Relaxed structures: P-3m1 Ta2C(0001) on I4/mmm Sr3Ti2O7(001)

9 cells of Ta2C(0001) on 5 of Sr3Ti2O7(001), with [1-100] along [1-10]; the film is strained by +2.5% and −1.3% in the plane and −0.2% along its normal. The learned potential PET-MAD placed the film on the substrate, for up to three pairs of terminations. DFT then relaxed up to 6 Å on each side of the interface, with the rest of the substrate held and the rest of the film rigid, and the same atoms of each slab alone.

The interface (27 C, 70 O, 30 Sr, 54 Ta and 20 Ti atoms), relaxed in r2SCAN+rVV10:
201
Lattice="3.896 3.896 0 -11.6881 7.7921 0 0 0 46.08" pbc="T T F"
O -3.9 3.893 6.644
O -0.004 3.893 6.644
O 3.892 3.893 6.644
O -7.796 7.789 6.644
O -3.9 7.789 6.644
Sr -1.94 1.952 6.845
Sr -5.836 5.848 6.845
Sr -1.94 5.848 6.845
Sr -9.732 9.744 6.845
Sr -5.836 9.744 6.845
O -0.001 1.946 8.593
Ti -3.891 3.898 8.553
O -1.949 3.894 8.593
Ti 0.005 3.898 8.553
O 1.947 3.894 8.593
O -7.793 5.842 8.593
O -3.897 5.842 8.593
O -0.001 5.842 8.593
Ti -11.683 7.794 8.553
O -9.741 7.79 8.593
Ti -7.787 7.794 8.553
O -5.845 7.79 8.593
Ti -3.891 7.794 8.553
O -1.949 7.79 8.593
O -7.793 9.738 8.593
Sr -1.943 1.949 10.575
O -3.898 3.894 10.561
O -0.002 3.894 10.561
O 3.894 3.894 10.561
Sr -5.839 5.845 10.575
Sr -1.943 5.845 10.575
O -7.794 7.79 10.561
O -3.898 7.79 10.561
Sr -9.735 9.741 10.575
Sr -5.839 9.741 10.575
Ti 0 0 12.53
O 0 1.948 12.501
O -5.844 3.896 12.501
Ti -3.896 3.896 12.53
O -1.948 3.896 12.501
Ti 0 3.896 12.53
O 1.948 3.896 12.501
O -7.792 5.844 12.501
O -3.896 5.844 12.501
O 0 5.844 12.501
O -9.74 7.792 12.501
Ti -7.792 7.792 12.53
O -5.844 7.792 12.501
Ti -3.896 7.792 12.53
O -7.792 9.74 12.501
Sr -1.948 1.948 14.298
Sr 1.948 1.948 14.298
Sr -5.844 5.844 14.298
Sr -1.948 5.844 14.298
Sr -5.844 9.74 14.298
O 0 0 14.487
O -3.896 3.896 14.487
O 0 3.896 14.487
O -7.792 7.792 14.487
O -3.896 7.792 14.487
O -1.948 1.948 16.773
O 1.948 1.948 16.773
O -5.844 5.844 16.773
O -1.948 5.844 16.773
O -5.844 9.74 16.773
Sr 0 0 16.962
Sr -3.896 3.896 16.962
Sr 0 3.896 16.962
Sr -7.792 7.792 16.962
Sr -3.896 7.792 16.962
Ti -1.948 1.948 18.73
Ti 1.948 1.948 18.73
Ti -5.844 5.844 18.73
Ti -1.948 5.844 18.73
Ti -5.844 9.74 18.73
O 0 1.948 18.759
O -5.844 3.896 18.759
O -1.948 3.896 18.759
O 1.948 3.896 18.759
O -7.792 5.844 18.759
O -3.896 5.844 18.759
O 0 5.844 18.759
O -9.74 7.792 18.759
O -5.844 7.792 18.759
O -7.792 9.74 18.759
Sr 0.015 3.882 20.622
O -1.952 1.974 20.732
Sr -3.94 3.936 20.651
Sr -7.773 7.778 20.702
Sr -3.938 7.837 20.689
O -5.801 9.716 20.736
Sr -7.7 11.602 20.67
O 1.869 2.025 20.761
O -5.835 5.845 20.771
O -1.884 5.758 20.784
Ti -1.937 1.931 22.506
Ti -5.82 5.822 22.645
Ti -1.945 5.832 22.638
O -9.718 7.829 22.621
Ti -9.711 9.718 22.631
O -7.811 9.738 22.593
O -3.854 5.809 22.689
O -1.92 7.752 22.665
O -0.035 1.932 22.823
O 1.952 3.933 22.815
O -7.742 5.825 22.792
O 0.049 5.802 22.828
O -5.821 7.75 22.787
Ti -5.82 9.724 22.762
O -1.924 3.836 22.885
Sr 0.045 3.833 24.4
Sr -3.917 3.861 24.38
Sr -7.818 7.828 24.432
Sr -3.866 7.753 24.414
Sr -7.73 11.613 24.363
O -5.997 9.912 24.6
O -9.597 9.705 24.907
O -5.528 5.568 24.977
O -2.04 6.055 24.995
O 1.217 5.253 26.074
Ta -9.549 9.603 26.943
Ta -5.328 5.443 26.983
Ta -2.173 6.135 26.976
Ta -0.914 1.034 27.348
Ta -6.48 10.461 27.26
Ta -2.997 3.13 27.389
Ta -0.005 4.018 27.435
Ta -7.387 7.484 27.445
Ta -4.376 8.353 27.433
C -3.496 4.926 28.419
C -2.592 7.909 28.433
C 1.748 3.566 28.49
C -0.468 5.781 28.497
C -10.807 8.33 28.454
C -7.814 9.242 28.509
C -1.319 2.702 28.595
C -8.7 6.193 28.582
C -5.634 7.03 28.568
Ta 0.464 2.274 29.721
Ta -4.789 3.631 29.666
Ta -1.747 4.492 29.735
Ta -3.876 6.592 29.697
Ta -9.12 7.952 29.734
Ta -8.23 10.945 29.709
Ta 1.295 5.335 29.804
Ta -6.917 5.744 29.759
Ta -6.075 8.788 29.801
Ta -0.841 1.03 32.182
Ta -3.006 3.194 32.182
Ta 0.024 4.06 32.182
Ta -5.17 5.359 32.182
Ta -2.14 6.225 32.182
Ta -7.335 7.523 32.182
Ta -4.305 8.389 32.182
Ta -9.499 9.688 32.182
Ta -6.469 10.553 32.182
C -1.275 2.762 33.429
C 1.755 3.627 33.429
C -3.44 4.926 33.429
C -0.41 5.792 33.429
C -8.635 6.225 33.429
C -5.604 7.09 33.429
C -2.574 7.956 33.429
C -10.799 8.389 33.429
C -7.769 9.255 33.429
Ta 0.457 2.329 34.677
Ta -4.737 3.628 34.677
Ta -1.707 4.493 34.677
Ta 1.323 5.359 34.677
Ta -6.902 5.792 34.677
Ta -3.872 6.658 34.677
Ta -9.066 7.956 34.677
Ta -6.036 8.822 34.677
Ta -8.201 10.987 34.677
Ta -0.825 1.042 37.089
Ta -2.989 3.206 37.089
Ta 0.041 4.072 37.089
Ta -5.153 5.371 37.089
Ta -2.123 6.237 37.089
Ta -7.318 7.535 37.089
Ta -4.288 8.401 37.089
Ta -9.482 9.7 37.089
Ta -6.452 10.566 37.089
C -1.256 2.777 38.324
C 1.775 3.643 38.324
C -3.42 4.941 38.324
C -0.39 5.807 38.324
C -8.615 6.24 38.324
C -5.585 7.106 38.324
C -2.555 7.972 38.324
C -10.779 8.405 38.324
C -7.749 9.271 38.324
Ta 0.472 2.341 39.58
Ta -4.722 3.639 39.58
Ta -1.692 4.505 39.58
Ta 1.338 5.371 39.58
Ta -6.887 5.804 39.58
Ta -3.856 6.67 39.58
Ta -9.051 7.968 39.58
Ta -6.021 8.834 39.58
Ta -8.185 10.998 39.58

The strained slab of P-3m1 Ta2C(0001) alone (27 C and 54 Ta atoms), relaxed in r2SCAN+rVV10:
81
Lattice="3.896 3.896 0 -11.6881 7.7921 0 0 0 25.6" pbc="T T F"
Ta -0.833 0.92 6.646
Ta -2.997 3.085 6.646
Ta 0.033 3.951 6.646
Ta -5.162 5.249 6.646
Ta -2.132 6.115 6.646
Ta -7.326 7.414 6.646
Ta -4.296 8.28 6.646
Ta -9.491 9.578 6.646
Ta -6.461 10.444 6.646
C -1.264 2.654 7.859
C 1.766 3.52 7.859
C -3.429 4.819 7.859
C -0.399 5.684 7.859
C -8.623 6.117 7.859
C -5.593 6.983 7.859
C -2.563 7.849 7.859
C -10.788 8.282 7.859
C -7.758 9.148 7.859
Ta 0.471 2.227 9.101
Ta -4.723 3.525 9.101
Ta -1.693 4.391 9.101
Ta 1.337 5.257 9.101
Ta -6.888 5.69 9.101
Ta -3.858 6.556 9.101
Ta -9.052 7.854 9.101
Ta -6.022 8.72 9.101
Ta -8.186 10.884 9.101
Ta -0.787 0.962 11.552
Ta -2.951 3.126 11.552
Ta 0.079 3.992 11.552
Ta -5.116 5.291 11.552
Ta -2.086 6.157 11.552
Ta -7.28 7.455 11.552
Ta -4.25 8.321 11.552
Ta -9.445 9.62 11.552
Ta -6.415 10.486 11.552
C -1.221 2.694 12.8
C 1.809 3.56 12.8
C -3.385 4.858 12.8
C -0.355 5.724 12.8
C -8.58 6.157 12.8
C -5.55 7.023 12.8
C -2.52 7.888 12.8
C -10.745 8.321 12.8
C -7.714 9.187 12.8
Ta 0.512 2.261 14.047
Ta -4.683 3.56 14.047
Ta -1.653 4.425 14.047
Ta 1.378 5.291 14.047
Ta -6.848 5.724 14.047
Ta -3.817 6.59 14.047
Ta -9.012 7.888 14.047
Ta -5.982 8.754 14.047
Ta -8.146 10.919 14.047
Ta -0.77 0.974 16.46
Ta -2.934 3.139 16.46
Ta 0.096 4.004 16.46
Ta -5.099 5.303 16.46
Ta -2.069 6.169 16.46
Ta -7.263 7.468 16.46
Ta -4.233 8.333 16.46
Ta -9.428 9.632 16.46
Ta -6.398 10.498 16.46
C -1.201 2.709 17.695
C 1.829 3.575 17.695
C -3.366 4.874 17.695
C -0.335 5.739 17.695
C -8.56 6.172 17.695
C -5.53 7.038 17.695
C -2.5 7.904 17.695
C -10.725 8.337 17.695
C -7.695 9.203 17.695
Ta 0.527 2.273 18.95
Ta -4.668 3.572 18.95
Ta -1.638 4.437 18.95
Ta 1.393 5.303 18.95
Ta -6.832 5.736 18.95
Ta -3.802 6.602 18.95
Ta -8.997 7.9 18.95
Ta -5.966 8.766 18.95
Ta -8.131 10.931 18.95
